Relaxed crystal structures

Hf3ZrO8 (I-42m), relaxed in r2SCAN+rVV10:
{"group": "I-42m", "cell": {"a": 5.056, "c": 10.365}, "sites": [["Hf", "2a", 0, 0, 0], ["Hf", "4d", 0, 0.5, 0.25], ["Zr", "2b", 0, 0, 0.5], ["O", "8i", 0.2487, 0.2487, 0.0998], ["O", "8i", 0.25, 0.25, 0.349]]}

HgZr(AsO4)2 (C2/m), relaxed in r2SCAN+rVV10:
{"group": "C2/m", "cell": {"a": 8.755, "b": 5.674, "c": 7.432, "beta": 98.6}, "sites": [["Hg", "2a", 0, 0, 0], ["Zr", "2c", 0, 0, 0.5], ["As", "4i", 0.3322, 0, 0.2729], ["O", "4i", 0.2186, 0, 0.4352], ["O", "4i", 0.2352, 0, 0.0592], ["O", "8j", 0.0538, 0.2588, 0.7018]]}

LaZrSbO6 (P312), relaxed in r2SCAN+rVV10:
{"group": "P312", "cell": {"a": 5.411, "c": 5.107}, "sites": [["La", "1a", 0, 0, 0], ["Zr", "1d", "1/3", "2/3", 0.5], ["Sb", "1f", "2/3", "1/3", 0.5], ["O", "6l", 0.3752, 0.0154, 0.2832]]}
